Relaxed crystal structures

Ba9In4 (I4/m), relaxed in r2SCAN:
{"group": "I4/m", "cell": {"a": 14.111, "c": 6}, "sites": [["Ba", "2a", 0, 0, 0], ["Ba", "8h", 0.1158, 0.3704, 0], ["Ba", "8h", 0.3122, 0.6099, 0], ["In", "8h", 0.099, 0.7612, 0]]}

BaSr8Ca4 (I4/m), relaxed in r2SCAN:
{"group": "I4/m", "cell": {"a": 16.875, "c": 4.804}, "sites": [["Ba", "2a", 0, 0, 0], ["Sr", "8h", 0.0843, 0.3864, 0], ["Sr", "8h", 0.3029, 0.5379, 0], ["Ca", "8h", 0.1596, 0.7707, 0]]}

BaSr8Ca4 (I4/m), relaxed in PBEsol:
{"group": "I4/m", "cell": {"a": 16.406, "c": 4.631}, "sites": [["Ba", "2a", 0, 0, 0], ["Sr", "8h", 0.0845, 0.3857, 0], ["Sr", "8h", 0.3051, 0.5364, 0], ["Ca", "8h", 0.1591, 0.7722, 0]]}

SrLa8Co4 (I4/m), relaxed in r2SCAN:
{"group": "I4/m", "cell": {"a": 13.932, "c": 4.272}, "sites": [["Sr", "2a", 0, 0, 0], ["La", "8h", 0.0423, 0.3361, 0], ["La", "8h", 0.3003, 0.349, 0], ["Co", "8h", 0.1476, 0.6702, 0]]}

SrY8Co4 (I4/m), relaxed in r2SCAN:
{"group": "I4/m", "cell": {"a": 13.557, "c": 4.019}, "sites": [["Sr", "2a", 0, 0, 0], ["Y", "8h", 0.0412, 0.336, 0], ["Y", "8h", 0.3029, 0.3474, 0], ["Co", "8h", 0.152, 0.6732, 0]]}

BaLa8Co4 (I4/m), relaxed in r2SCAN:
{"group": "I4/m", "cell": {"a": 13.904, "c": 4.291}, "sites": [["Ba", "2a", 0, 0, 0], ["La", "8h", 0.0421, 0.3369, 0], ["La", "8h", 0.3021, 0.348, 0], ["Co", "8h", 0.1468, 0.6728, 0]]}

Sm9Ga4 (I4/m), relaxed in r2SCAN:
{"group": "I4/m", "cell": {"a": 11.911, "c": 5.097}, "sites": [["Sm", "2a", 0, 0, 0], ["Sm", "8h", 0.093, 0.373, 0], ["Sm", "8h", 0.3158, 0.6127, 0], ["Ga", "8h", 0.1134, 0.7689, 0]]}
